Relaxed structures: Li2HfBr6

In Li2HfBr6, every Hf atom was replaced by Ti, Zr or Sn. Each began in the structure of Li2HfBr6, and the atoms and the lattice relaxed within its symmetry.

Li2HfBr6 (P-31m), relaxed in rev-vdW-DF2 (VASP):
{"group": "P-31m", "cell": {"a": 6.642, "c": 6.244}, "sites": [["Br", "6k", 0, 0.3219, 0.2427], ["Hf", "1a", 0, 0, 0], ["Li", "2c", "1/3", "2/3", 0]]}

Li2HfBr6 (P-31m), relaxed in r2SCAN+D3(BJ) (GPAW):
{"group": "P-31m", "cell": {"a": 6.648, "c": 6.268}, "sites": [["Br", "6k", 0, 0.3212, 0.2407], ["Hf", "1a", 0, 0, 0], ["Li", "2c", "1/3", "2/3", 0]]}

Li2HfBr6 (P-31m), relaxed in vdW-DF (SIESTA):
{"group": "P-31m", "cell": {"a": 6.841, "c": 6.502}, "sites": [["Br", "6k", 0, 0.3172, 0.2354], ["Hf", "1a", 0, 0, 0], ["Li", "2c", "1/3", "2/3", 0]]}

Li2SnBr6 (P-31m), relaxed in r2SCAN+D3(BJ) (GPAW):
{"group": "P-31m", "cell": {"a": 6.658, "c": 6.328}, "sites": [["Br", "6k", 0, 0.3226, 0.2387], ["Li", "2c", "1/3", "2/3", 0], ["Sn", "1a", 0, 0, 0]]}

Li2SnBr6 (P-31m), relaxed in vdW-DF (SIESTA):
{"group": "P-31m", "cell": {"a": 6.895, "c": 6.593}, "sites": [["Br", "6k", 0, 0.3248, 0.2363], ["Li", "2c", "1/3", "2/3", 0], ["Sn", "1a", 0, 0, 0]]}

Li2TiBr6 (P-31m), held on the lattice of Li2HfBr6, relaxed in rev-vdW-DF2 (VASP):
{"group": "P-31m", "cell": {"a": 6.641, "c": 6.244}, "sites": [["Br", "6k", 0, 0.3109, 0.2354], ["Li", "2c", "1/3", "2/3", 0], ["Ti", "1a", 0, 0, 0]]}
